Relaxed crystal structures

LaTaO4 (P21/c), relaxed in r2SCAN:
{"group": "P2_1/n", "cell": {"a": 7.547, "b": 7.355, "c": 7.179, "beta": 120.97}, "sites": [["La", "4e", 0.2963, 0.1478, 0.1299], ["Ta", "4e", 0.2827, 0.1891, 0.6029], ["O", "4e", 0.2773, 0.9824, 0.4605], ["O", "4e", 0.415, 0.3358, 0.4913], ["O", "4e", 0.5339, 0.1541, 0.8802], ["O", "4e", 0.1278, 0.1816, 0.7475]]}

LaTaO4 (I41/a), relaxed in r2SCAN:
{"group": "I4_1/a", "origin": 1, "cell": {"a": 5.408, "c": 11.604}, "sites": [["La", "4b", 0, 0, 0.5], ["Ta", "4a", 0, 0, 0], ["O", "16f", 0.2421, 0.1621, 0.0866]]}

LaTa7O19 (P-6c2), relaxed in r2SCAN:
{"group": "P-6c2", "cell": {"a": 6.243, "c": 20.028}, "sites": [["La", "2c", "1/3", "2/3", 0], ["Ta", "2e", "2/3", "1/3", 0], ["Ta", "12l", 0.6419, 0.0017, 0.1563], ["O", "12l", 0.2456, 0.9996, 0.1538], ["O", "12l", 0.6244, 0.0555, 0.0575], ["O", "6k", 0.5814, 0.9572, 0.25], ["O", "4i", "2/3", "1/3", 0.1681], ["O", "4h", "1/3", "2/3", 0.1327]]}

LaTaO4 (I41/amd), relaxed in r2SCAN:
{"group": "I4_1/amd", "origin": 2, "cell": {"a": 7.594, "c": 6.888}, "sites": [["La", "4a", 0, 0.75, 0.125], ["Ta", "4b", 0, 0.25, 0.375], ["O", "16h", 0, 0.4352, 0.2007]]}

La4Ta2O11 (P42/n), relaxed in r2SCAN:
{"group": "P4_2/n", "origin": 2, "cell": {"a": 13.113, "c": 5.83}, "sites": [["La", "8g", 0.1788, 0.1209, 0.5058], ["La", "8g", 0.8904, 0.1952, 0.598], ["Ta", "8g", 0.9699, 0.1028, 0.0935], ["O", "8g", 0.0747, 0.0009, 0.1559], ["O", "8g", 0.043, 0.1697, 0.8251], ["O", "8g", 0.8747, 0.0537, 0.3214], ["O", "8g", 0.0276, 0.2005, 0.2999], ["O", "8g", 0.8476, 0.1935, 0.9971], ["O", "2a", 0.25, 0.25, 0.25], ["O", "2b", 0.25, 0.25, 0.75]]}
